Relaxed point defects in Mg2CdBe2Te5 (P21)

Each is one defect in a periodic cell, named by the atoms that it adds and removes. Nearby atoms may have rearranged, and its site needn't be the most stable one. Unless it was free, the lattice is the bulk crystal's, which may come from another functional.

P in place of one Te atom (Be12Cd6Mg12PTe29, charge +1), relaxed in r2SCAN+rVV10:
60
Lattice="7.3971 -7.1155 0.008 -3.7013 -7.1155 10.9068 -3.6958 -7.1155 -10.9149" pbc="T T T"
Cd 2.562 -14.215 -8.679
Te -2.245 -8.255 -8.719
Te 2.728 -11.409 -8.525
Te 1.469 -15.372 -6.361
Be 1.831 -10.613 -6.443
Te 1.49 -8.191 -6.353
Mg -1.111 -7.175 -6.418
Te -0.3 -11.672 -5.911
P 1.939 -11.885 -4.613
Te -4.97 -11.776 -4.63
Mg 4.593 -10.695 -4.64
Be 2.311 -14.091 -4.441
Be 2.406 -7.107 -4.367
Mg -2.465 -10.6 -4.249
Te -2.695 -7.82 -4.227
Te 1.06 -14.928 -2.465
Te 1.018 -7.871 -2.474
Cd 1.186 -10.73 -2.389
Cd 1.195 -17.755 -2.313
Be -1.32 -7.054 -2.33
Te -1.58 -4.615 -2.344
Cd 1.038 -3.525 -2.335
Be -1.298 -14.226 -2.237
Te -1.41 -11.796 -2.039
Te -2.326 -7.895 -0.254
Te -2.286 -15.077 -0.167
Te 5.07 -7.918 -0.192
Mg -4.913 -14.237 -0.142
Mg 2.426 -14.19 -0.144
Mg 2.384 -7.205 -0.147
Mg 4.865 -10.675 0.042
Mg -2.462 -17.806 0.114
Te -5.056 -11.495 0.138
Te 2.259 -4.426 0.122
Te 2.233 -11.442 0.185
Mg -2.441 -10.62 0.196
Be 0.904 -3.374 1.732
Be 1.356 -17.779 2.2
Te 1.478 -15.335 2.18
Cd -1.074 -14.174 2.219
Cd -1.207 -7.181 2.22
Be 1.286 -10.599 2.306
Te 1.42 -8.148 2.259
Te -1.149 -4.339 2.362
Te -1.064 -11.367 2.475
Te -4.798 -11.498 4.158
Te 2.651 -11.441 4.195
Be -2.435 -10.694 4.416
Be 5.017 -10.706 4.391
Mg 2.498 -14.225 4.488
Te -2.346 -8.208 4.586
Mg 2.603 -7.284 4.589
Te -1.39 -11.761 6.345
Mg 1.173 -10.687 6.459
Be -1.298 -7.146 6.525
Te 1.028 -15.041 6.734
Te 1.037 -7.918 6.783
Te -2.643 -7.831 8.49
Be 2.401 -14.227 8.642
Te 2.309 -11.783 8.718

P in place of one Te atom (Be24Cd12Mg24PTe59, charge -1), relaxed in r2SCAN+rVV10:
120
Lattice="0 -14.231 0 -11.0984 0 10.8988 -11.0929 0 -10.9229" pbc="T T T"
Cd -12.273 -14.202 -8.665
Te -9.691 -8.223 -8.719
Te -9.69 -1.106 -8.718
Be -9.802 -10.674 -8.637
Cd -12.283 -7.12 -8.626
Be -9.802 -3.545 -8.644
Te -12.154 -11.402 -8.467
Te -12.161 -4.29 -8.497
Te -8.476 -11.448 -6.705
Te -8.459 -4.358 -6.728
Be -13.484 -3.554 -6.537
Mg -8.603 -14.218 -6.43
Mg -8.618 -7.144 -6.411
Be -13.372 -10.841 -6.339
Te -13.412 -8.271 -6.308
Te -13.423 -1.069 -6.343
P -12.466 -11.816 -4.678
Te -5.066 -11.771 -4.583
Te -12.456 -4.651 -4.593
Te -5.064 -4.654 -4.586
Be -12.424 -13.96 -4.455
Mg -10.202 -10.808 -4.523
Mg -17.29 -10.701 -4.5
Mg -17.292 -3.565 -4.5
Mg -9.928 -3.509 -4.493
Be -12.399 -7.145 -4.379
Be -5.005 -7.144 -4.388
Be -5.008 -0.026 -4.392
Te -10.065 -7.968 -4.183
Te -17.443 -7.914 -4.199
Te -17.446 -0.794 -4.198
Te -10.082 -0.742 -4.201
Cd -13.472 -10.805 -2.614
Te -13.732 -7.916 -2.453
Te -13.724 -0.664 -2.485
Te -6.336 -7.842 -2.432
Te -6.339 -0.721 -2.433
Be -16.08 -14.19 -2.299
Be -8.706 -14.196 -2.308
Te -8.837 -11.759 -2.262
Cd -6.259 -10.661 -2.26
Be -16.061 -7.114 -2.301
Be -8.709 -7.121 -2.302
Cd -13.612 -3.47 -2.294
Cd -6.239 -3.536 -2.259
Te -16.154 -11.757 -2.23
Te -16.174 -4.664 -2.227
Te -8.814 -4.669 -2.238
Mg -12.372 -14.192 -0.157
Te -17.11 -7.931 -0.232
Te -9.715 -7.944 -0.218
Te -2.309 -7.94 -0.197
Mg -12.374 -7.146 -0.163
Te -17.109 -0.816 -0.235
Te -9.725 -0.818 -0.234
Te -2.314 -0.823 -0.215
Mg -19.755 -7.131 -0.127
Mg -4.961 -7.141 -0.112
Mg -19.754 -0.008 -0.128
Mg -4.963 -0.012 -0.113
Te -12.533 -11.45 0.106
Mg -17.212 -10.687 0.064
Mg -9.873 -10.711 0.072
Mg -2.433 -10.695 0.143
Mg -17.228 -3.565 0.072
Mg -9.845 -3.569 0.078
Mg -2.44 -3.57 0.112
Te -19.867 -11.491 0.183
Te -5.091 -11.492 0.2
Te -19.875 -4.38 0.182
Te -12.491 -4.382 0.168
Te -5.088 -4.384 0.197
Cd -15.976 -14.207 2.226
Cd -8.578 -14.206 2.219
Be -13.512 -10.656 2.211
Te -13.394 -8.208 2.181
Te -5.985 -8.217 2.216
Cd -15.979 -7.096 2.229
Cd -8.568 -7.099 2.23
Be -13.504 -3.536 2.238
Te -13.389 -1.092 2.164
Te -5.998 -1.103 2.202
Be -6.09 -10.667 2.292
Be -6.104 -3.543 2.269
Te -15.877 -11.392 2.407
Te -8.467 -11.39 2.398
Te -15.866 -4.277 2.399
Te -8.468 -4.279 2.403
Te -12.158 -11.459 4.136
Te -4.725 -11.467 4.191
Te -4.743 -4.353 4.172
Te -12.156 -4.341 4.159
Be -17.222 -10.701 4.368
Be -9.802 -10.701 4.355
Be -17.204 -3.584 4.358
Be -9.799 -3.581 4.362
Mg -12.293 -0.001 4.446
Mg -4.878 -14.222 4.48
Mg -12.292 -7.119 4.459
Mg -4.846 -7.14 4.494
Te -17.142 -8.209 4.558
Te -9.738 -8.211 4.562
Te -17.142 -1.097 4.552
Te -9.739 -1.094 4.556
Te -8.77 -11.77 6.312
Te -8.763 -4.653 6.316
Mg -13.608 -10.687 6.4
Mg -13.611 -3.56 6.41
Be -8.697 -7.142 6.516
Be -8.701 -0.026 6.513
Te -13.746 -7.908 6.712
Te -13.746 -0.785 6.703
Te -10.035 -7.84 8.474
Te -10.037 -0.72 8.473
Be -12.397 -14.211 8.618
Cd -9.921 -10.661 8.649
Be -12.394 -7.104 8.627
Cd -9.922 -3.535 8.647
Te -12.512 -11.768 8.695
Te -12.506 -4.659 8.69

P in place of one Te atom (Be24Cd12Mg24PTe59, atomic moments summing to 0.6 μB), relaxed in r2SCAN+rVV10:
120
Lattice="0 -14.231 0 -11.0984 0 10.8988 -11.0929 0 -10.9229" pbc="T T T"
Cd -12.276 -14.219 -8.679
Te -9.693 -8.224 -8.723
Te -9.691 -1.109 -8.721
Be -9.797 -10.667 -8.634
Cd -12.282 -7.115 -8.639
Be -9.805 -3.549 -8.644
Te -12.163 -4.292 -8.496
Te -12.149 -11.417 -8.446
Te -8.503 -11.447 -6.685
Te -8.464 -4.356 -6.725
Be -13.491 -3.563 -6.54
Mg -8.598 -14.224 -6.44
Mg -8.615 -7.142 -6.418
Be -13.413 -10.825 -6.345
Te -13.417 -8.27 -6.316
Te -13.427 -1.081 -6.35
P -12.525 -11.841 -4.683
Te -5.064 -11.774 -4.578
Te -12.46 -4.656 -4.597
Te -5.065 -4.659 -4.584
Be -12.417 -13.99 -4.482
Mg -10.202 -10.788 -4.464
Mg -17.301 -10.692 -4.515
Mg -17.299 -3.578 -4.507
Mg -9.931 -3.517 -4.488
Be -12.393 -7.14 -4.397
Be -5.004 -7.147 -4.388
Be -5.007 -0.028 -4.392
Te -10.067 -7.967 -4.183
Te -17.445 -7.916 -4.207
Te -17.448 -0.805 -4.204
Te -10.08 -0.739 -4.2
Cd -13.429 -10.751 -2.545
Te -13.723 -7.908 -2.458
Te -13.714 -0.667 -2.489
Te -6.34 -7.842 -2.433
Te -6.345 -0.728 -2.438
Be -16.076 -14.198 -2.326
Be -8.706 -14.2 -2.301
Te -16.104 -11.763 -2.266
Cd -6.253 -10.652 -2.262
Be -16.066 -7.118 -2.315
Be -8.71 -7.125 -2.295
Cd -13.607 -3.48 -2.293
Cd -6.239 -3.543 -2.258
Te -8.834 -11.765 -2.248
Te -16.169 -4.667 -2.232
Te -8.816 -4.674 -2.237
Te -17.108 -7.931 -0.239
Te -9.713 -7.95 -0.212
Te -2.312 -7.945 -0.198
Mg -12.364 -7.143 -0.154
Te -17.095 -0.808 -0.244
Te -9.719 -0.826 -0.229
Te -2.32 -0.825 -0.22
Mg -12.358 -14.206 -0.146
Mg -19.757 -7.127 -0.137
Mg -4.963 -7.142 -0.114
Mg -19.754 -0.017 -0.14
Mg -4.968 -0.02 -0.118
Te -12.514 -11.463 0.118
Mg -17.191 -10.682 0.059
Mg -9.852 -10.711 0.091
Mg -2.445 -10.694 0.144
Mg -17.226 -3.569 0.073
Mg -9.839 -3.578 0.081
Mg -2.447 -3.575 0.108
Te -19.856 -11.493 0.177
Te -5.093 -11.501 0.193
Te -19.876 -4.377 0.181
Te -12.489 -4.38 0.167
Te -5.091 -4.388 0.194
Cd -15.972 -14.212 2.232
Cd -8.577 -14.212 2.227
Be -13.515 -10.652 2.223
Te -13.399 -8.211 2.181
Te -5.982 -8.221 2.211
Cd -15.98 -7.095 2.23
Cd -8.564 -7.101 2.234
Be -13.506 -3.543 2.241
Te -13.394 -1.1 2.164
Te -6.003 -1.113 2.192
Be -6.086 -10.665 2.277
Be -6.108 -3.551 2.264
Te -15.885 -11.398 2.412
Te -8.454 -11.4 2.408
Te -15.868 -4.278 2.404
Te -8.467 -4.286 2.404
Te -12.149 -11.468 4.134
Te -4.74 -11.487 4.183
Te -4.744 -4.356 4.167
Te -12.155 -4.348 4.156
Be -17.23 -10.698 4.386
Be -9.797 -10.703 4.354
Be -17.208 -3.588 4.363
Be -9.801 -3.587 4.359
Mg -12.292 -0.009 4.449
Mg -12.29 -7.123 4.461
Mg -4.855 -7.138 4.485
Mg -4.888 -0.014 4.467
Te -17.145 -8.212 4.559
Te -9.739 -8.218 4.558
Te -17.143 -1.101 4.554
Te -9.741 -1.102 4.554
Te -8.769 -11.779 6.317
Te -8.767 -4.658 6.315
Mg -13.604 -10.687 6.399
Mg -13.611 -3.567 6.408
Be -8.701 -7.145 6.509
Be -8.702 -0.034 6.506
Te -13.748 -7.913 6.712
Te -13.75 -0.79 6.705
Te -10.035 -7.842 8.467
Te -10.038 -0.725 8.466
Be -12.394 -14.213 8.615
Cd -9.932 -10.655 8.639
Be -12.394 -7.108 8.624
Cd -9.93 -3.538 8.642
Te -12.511 -11.771 8.704
Te -12.508 -4.665 8.691
